Relaxed surfaces of Hf5B8In2 (Immm)

Miller indices refer to the conventional cell with roughly a = 3.4 Å, b = 3.2 Å, c = 34.1 Å. A slab's termination, or an adsorbate's site, needn't be the most stable one. Unless it was free, the lattice is the bulk crystal's, which may come from another functional.

A (001) slab (8 B, 5 Hf and 2 In atoms), relaxed in r2SCAN:
15
Lattice="3.1308 0 0 0 3.4245 0 0 0 30.1632" pbc="T T F"
In 0 0 7.722
Hf 1.565 1.712 9.649
B 0 0 10.543
B 1.565 0 11.424
Hf 0 1.712 12.338
B 1.565 0 13.275
B 0 0 14.173
Hf 1.565 1.712 15.082
B 0 0 15.991
B 1.565 0 16.889
Hf 0 1.712 17.825
B 1.565 0 18.739
B 0 0 19.62
Hf 1.565 1.712 20.514
In 0 0 22.441

A (103) slab (56 B, 35 Hf and 14 In atoms), relaxed in r2SCAN with the first 47 atoms held:
105
Lattice="3.1308 0 0 0 36.5189 0 0 0 28.6479" pbc="T T F"
Hf 0 0 11.713
B 0 17.364 11.884
In 1.565 7.768 11.973
B 1.565 16.486 12.052
Hf 1.565 33.817 12.229
B 1.565 14.659 12.401
Hf 1.565 23.95 12.37
B 1.565 4.771 12.546
B 0 13.81 12.563
B 0 3.921 12.708
Hf 0 31.15 12.739
Hf 0 21.283 12.879
B 0 2.094 13.057
In 0 10.812 13.135
B 1.565 1.217 13.224
Hf 1.565 18.581 13.395
B 1.565 35.944 13.566
In 0 26.349 13.655
B 0 35.067 13.734
Hf 0 15.879 13.911
Hf 0 6.011 14.052
B 0 33.24 14.083
B 0 23.352 14.228
B 1.565 32.39 14.245
Hf 1.565 13.211 14.42
B 1.565 22.502 14.39
Hf 1.565 3.344 14.561
B 1.565 20.675 14.739
In 1.565 29.393 14.817
B 0 19.797 14.906
Hf 0 0.642 15.077
B 0 18.006 15.248
In 1.565 8.41 15.337
B 1.565 17.129 15.416
Hf 1.565 34.459 15.593
Hf 1.565 24.592 15.734
B 1.565 15.302 15.765
B 1.565 5.413 15.909
B 0 14.452 15.927
B 0 4.563 16.072
Hf 0 31.792 16.102
Hf 0 21.925 16.243
B 0 2.736 16.42
In 0 11.455 16.499
B 1.565 1.859 16.588
Hf 1.565 19.223 16.759
B 1.565 0.068 16.93
B 1.565 21.299 7.81
B 0 22.131 7.761
B 1.565 19.468 8.036
B 0 18.591 8.202
B 0 16.734 8.558
B 1.565 15.858 8.708
In 1.565 7.574 8.873
Hf 1.565 23.365 8.973
B 1.565 14.091 9.099
B 0 13.311 9.334
B 0 3.232 9.447
B 1.565 4.045 9.375
Hf 0 20.622 9.538
B 0 1.444 9.761
B 1.565 0.569 9.942
Hf 1.565 17.939 9.93
In 0 10.082 9.979
B 1.565 35.284 10.282
In 0 25.901 10.398
B 0 34.42 10.441
Hf 0 15.303 10.544
Hf 0 5.334 10.559
B 0 32.592 10.822
Hf 1.565 12.572 10.928
B 0 22.716 10.865
B 1.565 21.876 11.026
B 1.565 31.816 11.046
Hf 1.565 2.643 11.224
B 1.565 20.034 11.375
B 0 19.158 11.536
In 1.565 28.711 11.503
In 0 27.136 16.979
B 0 35.715 17.127
Hf 0 6.667 17.349
Hf 0 16.534 17.255
B 0 33.894 17.423
B 0 23.955 17.563
B 1.565 33.037 17.561
Hf 1.565 13.833 17.738
B 1.565 23.112 17.754
Hf 1.565 4.014 17.888
B 1.565 21.311 18.157
In 1.565 29.854 18.15
B 0 20.439 18.32
Hf 0 1.282 18.411
In 1.565 9.045 18.739
B 0 18.642 18.659
B 1.565 17.768 18.825
Hf 1.565 25.234 18.899
Hf 1.565 35.019 18.929
B 1.565 15.94 19.086
B 0 15.086 19.203
Hf 0 32.32 19.252
Hf 0 22.635 19.578
In 0 11.75 19.705
Hf 1.565 19.845 20.131
Hf 0 17.025 20.624
Hf 1.565 14.299 20.858
